Relaxed structures from a DFT study of these cases:
- the reaction O-H* + RuCpEt(CO)2 → O-RuEt(CO)2* + CpH (RuCpEt(CO)2 = dicarbonyl(cyclopentadienyl)(ethyl)ruthenium) on amorphous SiO2 with 4.1 OH per nm²
- the reaction RuCpEt(CO)2 → Ru(C5H5)Et(CO)* + CO (RuCpEt(CO)2 = dicarbonyl(cyclopentadienyl)(ethyl)ruthenium) on amorphous SiO2 with 4.1 OH per nm²
- the reaction O-H* + RuCpEt(CO)2 → O-Ru(C5H5)(CO)2* + C2H6 (RuCpEt(CO)2 = dicarbonyl(cyclopentadienyl)(ethyl)ruthenium) on amorphous SiO2 with 4.1 OH per nm²
- dicarbonyl(cyclopentadienyl)(ethyl)ruthenium adsorbed on amorphous SiO2 with 4.1 OH per nm²

They can include metastable forms and reference structures, such as a clean host or a free molecule. Learned potentials proposed many of the starting structures, and made any amorphous part.

A slab (C4H16O62RuSi29), relaxed in r2SCAN+rVV10 with the first 34 atoms held:
112
Lattice="12.0481 0 0 -0.1842 12.0409 0 0 0 32.5" pbc="T T F"
H 6.495 8.504 6
H 1.397 2.37 6.221
H 5.891 4.253 6.189
H 11.44 11.547 6.236
O 0.269 11.59 6.618
O 0.771 2.226 6.933
O 8.161 3.645 7.092
H 10.634 4.226 7.212
Si 6.606 3.958 7.436
Si 6.571 8.685 7.449
Si 0.771 0.764 7.654
O 7.192 10.182 7.744
H 2.94 4.14 7.884
Si 9.444 3.98 8.027
O 5.941 2.668 8.148
O 7.549 7.546 8.092
O 5.076 8.57 8.086
O 2.237 0.405 8.21
O 6.488 5.182 8.481
O 9.145 0.083 8.704
O 11.695 0.874 8.784
O 9.067 5.368 8.81
O 3.884 10.753 8.875
O 9.703 2.679 8.951
Si 7.654 6.183 8.968
Si 7.948 10.878 9
Si 3.326 0.06 9.346
Si 10.2 1.178 9.301
Si 4.285 9.267 9.312
O 8.806 9.659 9.647
O 2.968 8.441 9.835
O 6.863 11.426 10.101
O 5.329 9.28 10.562
O 2.308 11.819 10.685
Si 3.023 4.299 9.33
O 3.027 5.895 9.456
O 4.47 1.164 9.658
Si 5.364 2.511 9.664
O 4.392 3.748 9.991
O 1.818 3.598 10.158
O 7.317 6.42 10.533
Si 2.851 7.019 10.571
O 6.537 2.601 10.792
O 10.35 1.097 10.903
Si 9.196 9.469 11.217
O 1.406 6.777 11.268
O 11.737 3.283 11.532
O 10.671 10.01 11.523
O 4.134 7.03 11.58
O 9.043 3.184 11.746
Si 1.304 3.318 11.671
O 9.001 7.954 11.711
Si 7.107 11.486 11.702
Si 10.458 2.377 11.901
Si 4.965 8.4 11.912
Si 7.62 2.429 11.984
Si 7.659 7.073 11.965
Si 2.005 0.283 12.143
O 7.968 0.852 12.064
O 8.165 10.348 12.104
O 1.954 1.919 12.217
O 0.323 11.8 12.384
O 6.409 7.986 12.496
O 1.695 4.579 12.648
Si 1.167 6.13 12.745
O 5.854 11.314 12.709
Si 11.401 10.605 12.838
O 3.984 9.253 12.865
O 7.944 6.022 13.15
O 11.71 6.157 13.342
O 2.762 11.613 13.26
O 10.714 1.867 13.4
O 0.198 9.354 13.413
O 7.125 2.781 13.484
O 1.957 7.199 13.697
O 10.317 11.276 13.875
Si 3.366 10.275 13.962
H 3.916 4.431 14.315
H 5.674 4.625 14.262
H 4.625 6.04 14.359
Si 1.153 8.461 14.381
H 8.006 10.352 14.425
Si 5.957 11.265 14.356
Si 10.316 0.748 14.492
C 4.755 5.008 14.708
Si 8.274 6.382 14.719
O 9.707 7.156 14.744
O 7.141 10.26 14.843
O 6.26 0.726 14.908
O 8.793 1.115 14.919
Si 7.368 1.903 14.853
Si 11.206 6.568 14.864
O 2.286 9.493 14.889
O 4.573 10.696 14.938
H 7.044 8.234 15.168
O 7.126 7.295 15.39
O 0.155 7.739 15.433
O 8.51 5.042 15.583
H 7.88 4.3 15.736
O 11.314 0.793 15.759
O 3.096 1.739 15.777
O 11.266 5.287 15.846
H 10.381 4.918 16.001
O 7.103 2.901 16.083
H 11.472 1.632 16.195
C 4.782 5.008 16.216
C 3.98 2.285 16.272
H 3.85 5.382 16.634
H 5.619 5.602 16.617
Ru 5.345 3.18 17.018
C 4.181 3.465 18.413
O 3.475 3.643 19.302

A slab (C4H16O62RuSi29), relaxed in r2SCAN+rVV10 with the first 34 atoms held:
112
Lattice="12.0481 0 0 -0.1842 12.0409 0 0 0 32.5" pbc="T T F"
H 6.495 8.504 6
H 1.397 2.37 6.221
H 5.891 4.253 6.189
H 11.44 11.547 6.236
O 0.269 11.59 6.618
O 0.771 2.226 6.933
O 8.161 3.645 7.092
H 10.634 4.226 7.212
Si 6.606 3.958 7.436
Si 6.571 8.685 7.449
Si 0.771 0.764 7.654
O 7.192 10.182 7.744
H 2.94 4.14 7.884
Si 9.444 3.98 8.027
O 5.941 2.668 8.148
O 7.549 7.546 8.092
O 5.076 8.57 8.086
O 2.237 0.405 8.21
O 6.488 5.182 8.481
O 9.145 0.083 8.704
O 11.695 0.874 8.784
O 9.067 5.368 8.81
O 3.884 10.753 8.875
O 9.703 2.679 8.951
Si 7.654 6.183 8.968
Si 7.948 10.878 9
Si 3.326 0.06 9.346
Si 10.2 1.178 9.301
Si 4.285 9.267 9.312
O 8.806 9.659 9.647
O 2.968 8.441 9.835
O 6.863 11.426 10.101
O 5.329 9.28 10.562
O 2.308 11.819 10.685
Si 3.021 4.3 9.329
O 3.03 5.895 9.465
O 4.472 1.162 9.661
Si 5.363 2.513 9.664
O 4.388 3.746 9.991
O 1.812 3.595 10.147
O 7.31 6.426 10.529
Si 2.849 7.022 10.577
O 6.537 2.615 10.792
O 10.359 1.102 10.9
Si 9.182 9.461 11.219
O 1.402 6.784 11.268
O 11.733 3.291 11.53
O 10.664 9.993 11.504
O 4.125 7.042 11.592
Si 1.299 3.321 11.661
O 8.992 7.949 11.72
Si 7.116 11.504 11.703
O 9.052 3.193 11.762
Si 10.464 2.376 11.904
Si 4.97 8.402 11.919
O 7.999 0.867 12.015
Si 7.628 2.437 11.975
Si 7.655 7.058 11.97
Si 1.993 0.285 12.133
O 8.152 10.346 12.109
O 1.941 1.918 12.208
O 0.313 11.794 12.348
O 6.411 7.981 12.504
O 1.694 4.579 12.635
Si 1.161 6.127 12.741
O 5.877 11.406 12.75
Si 11.422 10.576 12.804
O 4.018 9.284 12.877
O 7.931 5.979 13.125
O 11.699 6.155 13.324
O 2.736 11.616 13.264
O 10.735 1.844 13.395
O 0.243 9.334 13.353
O 7.119 2.751 13.482
O 1.956 7.178 13.705
O 10.359 11.231 13.866
Si 3.35 10.282 13.965
H 4.34 2.46 14.168
Si 1.152 8.446 14.37
Si 5.936 11.296 14.389
Si 10.335 0.7 14.461
H 7.966 10.341 14.466
H 2.906 3.398 14.551
Si 8.261 6.26 14.713
O 9.67 7.086 14.74
O 8.776 0.996 14.806
Si 7.438 1.911 14.847
Si 11.189 6.552 14.85
C 3.591 2.637 14.942
O 2.281 9.482 14.884
O 7.099 10.287 14.886
O 6.237 0.763 15.019
O 4.535 10.756 14.951
H 3.013 1.72 15.078
H 6.943 8.027 15.206
O 7.083 7.099 15.425
O 0.114 7.754 15.401
O 8.556 4.888 15.499
O 11.279 0.769 15.766
H 7.899 4.231 15.843
O 11.297 5.273 15.829
H 10.426 4.871 15.982
H 4.808 4.026 16.093
O 7.208 2.779 16.157
C 4.19 3.135 16.234
H 11.342 1.589 16.26
Ru 5.569 1.754 16.966
H 3.421 3.348 16.976
C 4.191 0.649 17.487
O 3.129 12.013 17.79
C 5.453 2.56 18.585
O 5.362 3.073 19.609

A slab (H12O60Si29), relaxed in r2SCAN+rVV10 with the first 34 atoms held:
101
Lattice="12.0481 0 0 -0.1842 12.0409 0 0 0 32.5" pbc="T T F"
H 6.495 8.504 6
H 1.397 2.37 6.221
H 5.891 4.253 6.189
H 11.44 11.547 6.236
O 0.269 11.59 6.618
O 0.771 2.226 6.933
O 8.161 3.645 7.092
H 10.634 4.226 7.212
Si 6.606 3.958 7.436
Si 6.571 8.685 7.449
Si 0.771 0.764 7.654
O 7.192 10.182 7.744
H 2.94 4.14 7.884
Si 9.444 3.98 8.027
O 5.941 2.668 8.148
O 7.549 7.546 8.092
O 5.076 8.57 8.086
O 2.237 0.405 8.21
O 6.488 5.182 8.481
O 9.145 0.083 8.704
O 11.695 0.874 8.784
O 9.067 5.368 8.81
O 3.884 10.753 8.875
O 9.703 2.679 8.951
Si 7.654 6.183 8.968
Si 7.948 10.878 9
Si 3.326 0.06 9.346
Si 10.2 1.178 9.301
Si 4.285 9.267 9.312
O 8.806 9.659 9.647
O 2.968 8.441 9.835
O 6.863 11.426 10.101
O 5.329 9.28 10.562
O 2.308 11.819 10.685
Si 3.023 4.288 9.323
O 3.029 5.885 9.447
O 4.472 1.163 9.66
Si 5.366 2.513 9.665
O 4.39 3.746 9.991
O 1.817 3.558 10.124
O 7.332 6.418 10.539
Si 2.854 7.013 10.556
O 6.537 2.626 10.792
O 10.36 1.103 10.902
O 1.402 6.769 11.236
Si 9.173 9.494 11.224
O 11.758 3.274 11.546
O 10.644 10.045 11.518
Si 1.328 3.291 11.648
O 4.128 7.027 11.574
O 9.056 3.201 11.728
O 9.015 7.972 11.701
Si 7.087 11.51 11.711
Si 10.462 2.384 11.896
Si 4.971 8.389 11.913
O 7.975 0.875 12.026
Si 7.63 2.451 11.976
Si 7.69 7.078 11.965
Si 1.992 0.265 12.137
O 8.124 10.351 12.108
O 1.965 1.899 12.216
O 0.303 11.804 12.363
O 6.406 7.944 12.508
O 1.767 4.555 12.592
Si 1.183 6.079 12.692
O 5.829 11.407 12.73
Si 11.396 10.603 12.831
O 4.011 9.237 12.892
O 8.045 6.043 13.151
O 11.716 6.024 13.273
O 2.709 11.564 13.26
O 10.687 1.883 13.408
O 0.177 9.336 13.389
O 7.162 2.813 13.483
O 1.914 7.161 13.673
O 10.361 11.271 13.91
Si 3.33 10.239 13.971
Si 1.088 8.404 14.357
Si 5.872 11.4 14.387
Si 10.283 0.748 14.475
Si 8.389 6.466 14.698
O 8.71 0.933 14.803
Si 7.399 1.926 14.847
H 7.601 8.665 14.822
H 7.964 10.736 14.765
O 6.176 0.864 14.944
Si 11.452 6.191 14.897
O 8.352 8.057 14.899
O 2.242 9.426 14.875
O 7.064 10.424 14.912
O 4.506 10.756 14.94
O 9.873 6.013 15.126
O 0.035 7.645 15.347
H 6.449 5.769 15.577
O 0.221 5.085 15.745
O 7.391 5.613 15.68
O 11.219 1.047 15.761
H 11.957 4.177 15.757
H 7.49 3.854 15.997
O 7.471 2.887 16.118
H 11.135 0.502 16.545

A slab (C8H22O61RuSi29), relaxed in r2SCAN+rVV10 with the first 34 atoms held:
121
Lattice="12.0481 0 0 -0.1842 12.0409 0 0 0 32.5" pbc="T T F"
H 6.495 8.504 6
H 1.397 2.37 6.221
H 5.891 4.253 6.189
H 11.44 11.547 6.236
O 0.269 11.59 6.618
O 0.771 2.226 6.933
O 8.161 3.645 7.092
H 10.634 4.226 7.212
Si 6.606 3.958 7.436
Si 6.571 8.685 7.449
Si 0.771 0.764 7.654
O 7.192 10.182 7.744
H 2.94 4.14 7.884
Si 9.444 3.98 8.027
O 5.941 2.668 8.148
O 7.549 7.546 8.092
O 5.076 8.57 8.086
O 2.237 0.405 8.21
O 6.488 5.182 8.481
O 9.145 0.083 8.704
O 11.695 0.874 8.784
O 9.067 5.368 8.81
O 3.884 10.753 8.875
O 9.703 2.679 8.951
Si 7.654 6.183 8.968
Si 7.948 10.878 9
Si 3.326 0.06 9.346
Si 10.2 1.178 9.301
Si 4.285 9.267 9.312
O 8.806 9.659 9.647
O 2.968 8.441 9.835
O 6.863 11.426 10.101
O 5.329 9.28 10.562
O 2.308 11.819 10.685
Si 3.025 4.285 9.321
O 3.047 5.882 9.442
O 4.474 1.16 9.659
Si 5.367 2.51 9.666
O 4.386 3.739 9.996
O 1.809 3.562 10.113
O 7.339 6.416 10.542
Si 2.854 7.012 10.545
O 6.535 2.624 10.795
O 10.353 1.1 10.902
O 1.384 6.77 11.188
Si 9.171 9.493 11.224
O 11.748 3.267 11.537
O 10.642 10.053 11.505
Si 1.316 3.292 11.635
O 4.116 7.027 11.58
O 9.05 3.2 11.731
O 9.017 7.973 11.706
Si 7.085 11.51 11.712
Si 10.453 2.38 11.899
Si 4.972 8.386 11.914
O 7.973 0.874 12.028
Si 7.624 2.449 11.984
Si 7.696 7.071 11.973
Si 1.989 0.276 12.133
O 8.12 10.348 12.108
O 1.973 1.912 12.21
O 0.293 11.832 12.348
O 6.405 7.933 12.508
O 1.739 4.575 12.565
Si 1.151 6.098 12.645
O 5.828 11.408 12.733
Si 11.392 10.624 12.812
O 4.014 9.239 12.893
O 8.06 6.036 13.157
O 11.683 6.047 13.226
O 2.7 11.568 13.259
O 10.681 1.882 13.41
O 0.195 9.371 13.364
O 7.154 2.808 13.49
O 1.882 7.179 13.625
O 10.35 11.273 13.892
H 3.682 4.931 13.954
Si 3.329 10.245 13.967
Si 1.082 8.424 14.334
Si 5.875 11.397 14.39
Si 10.279 0.745 14.476
Si 8.38 6.428 14.718
O 8.707 0.929 14.806
Si 11.437 6.221 14.843
H 7.963 10.72 14.765
Si 7.398 1.925 14.857
O 8.367 8.021 14.929
H 7.612 8.624 14.858
O 2.247 9.421 14.87
O 7.061 10.413 14.911
O 4.502 10.76 14.939
O 6.174 0.861 14.952
C 3.899 4.98 15.01
O 9.883 5.966 15.137
O -0.004 7.674 15.297
H 4.119 7.179 15.356
H 3.883 2.825 15.585
O 0.285 5.078 15.616
H 6.426 5.774 15.645
O 7.376 5.58 15.684
C 4.137 6.171 15.743
O 11.228 1.023 15.755
C 3.981 3.861 15.873
H 7.439 3.848 16.015
O 7.495 2.88 16.129
H 11.864 4.359 16.066
H 11.145 0.491 16.547
Ru 2.277 5.147 16.74
C 4.3 5.784 17.117
H 11.338 3.257 17.158
C 4.22 4.353 17.198
H 1.687 2.621 17.32
C 1.384 3.541 17.833
H 4.518 6.447 17.94
C 1.598 6.319 17.959
C 11.922 3.529 18.05
H 4.387 3.758 18.081
H 11.544 4.482 18.43
H 11.639 2.761 18.779
H 1.868 3.536 18.811
O 1.255 7.086 18.759

A slab (C8H22O61RuSi29), relaxed in r2SCAN+rVV10 with the first 34 atoms held:
121
Lattice="12.0481 0 0 -0.1842 12.0409 0 0 0 32.5" pbc="T T F"
H 6.495 8.504 6
H 1.397 2.37 6.221
H 5.891 4.253 6.189
H 11.44 11.547 6.236
O 0.269 11.59 6.618
O 0.771 2.226 6.933
O 8.161 3.645 7.092
H 10.634 4.226 7.212
Si 6.606 3.958 7.436
Si 6.571 8.685 7.449
Si 0.771 0.764 7.654
O 7.192 10.182 7.744
H 2.94 4.14 7.884
Si 9.444 3.98 8.027
O 5.941 2.668 8.148
O 7.549 7.546 8.092
O 5.076 8.57 8.086
O 2.237 0.405 8.21
O 6.488 5.182 8.481
O 9.145 0.083 8.704
O 11.695 0.874 8.784
O 9.067 5.368 8.81
O 3.884 10.753 8.875
O 9.703 2.679 8.951
Si 7.654 6.183 8.968
Si 7.948 10.878 9
Si 3.326 0.06 9.346
Si 10.2 1.178 9.301
Si 4.285 9.267 9.312
O 8.806 9.659 9.647
O 2.968 8.441 9.835
O 6.863 11.426 10.101
O 5.329 9.28 10.562
O 2.308 11.819 10.685
Si 3.026 4.285 9.321
O 3.057 5.883 9.438
O 4.474 1.159 9.66
Si 5.368 2.509 9.665
O 4.384 3.736 9.998
O 1.808 3.57 10.121
O 7.338 6.414 10.542
Si 2.858 7.011 10.541
O 6.539 2.63 10.788
O 10.36 1.1 10.903
O 1.386 6.763 11.178
Si 9.175 9.491 11.222
O 10.651 10.044 11.494
Si 1.318 3.295 11.642
O 11.751 3.262 11.554
O 4.116 7.029 11.581
O 9.057 3.197 11.741
O 9.02 7.969 11.701
Si 7.09 11.507 11.714
Si 10.457 2.37 11.911
Si 4.974 8.388 11.914
O 7.979 0.874 12.009
Si 7.627 2.447 11.976
Si 7.698 7.071 11.973
Si 1.991 0.275 12.133
O 8.124 10.344 12.105
O 1.977 1.913 12.216
O 0.299 11.826 12.352
O 6.406 7.932 12.507
O 1.735 4.577 12.577
Si 1.148 6.103 12.638
O 5.84 11.411 12.747
Si 11.388 10.62 12.808
O 4.017 9.243 12.891
O 8.062 6.039 13.159
O 11.678 6.067 13.212
O 2.705 11.573 13.259
O 10.684 1.874 13.427
O 0.184 9.365 13.371
O 7.141 2.8 13.477
O 1.884 7.187 13.614
H 3.838 5.604 13.741
O 10.341 11.269 13.869
Si 3.333 10.248 13.967
Si 1.085 8.428 14.332
Si 5.874 11.406 14.406
Si 10.259 0.723 14.487
H 4.293 3.092 14.476
C 4.046 5.278 14.746
Si 8.394 6.444 14.714
O 8.675 0.896 14.764
Si 7.396 1.921 14.844
Si 11.448 6.226 14.836
H 7.647 8.657 14.841
O 8.388 8.037 14.912
O 2.251 9.422 14.867
O 7.056 10.428 14.946
O 4.5 10.763 14.943
H 7.945 10.799 14.93
O 6.153 0.876 14.962
H 1.283 2.619 15.146
C 4.292 3.951 15.132
O 9.896 5.975 15.128
O 0.033 7.656 15.317
O 0.293 5.068 15.597
H 11.917 4.208 15.709
O 7.404 5.598 15.695
H 6.458 5.804 15.689
O 11.046 0.89 15.874
H 11.892 1.354 15.919
C 4.127 6.134 15.893
H 4.003 7.206 15.906
H 3.305 1.372 15.958
H 7.476 3.853 15.992
O 7.533 2.885 16.106
C 1.572 2.669 16.211
Ru 2.467 4.597 16.382
H 1.858 0.509 16.465
C 2.41 1.452 16.579
C 4.485 3.928 16.555
H 0.662 2.678 16.829
C 4.402 5.292 17.014
H 4.768 3.074 17.149
H 2.735 1.502 17.62
H 4.555 5.618 18.032
C 1.8 4.779 18.068
O 1.467 4.893 19.171
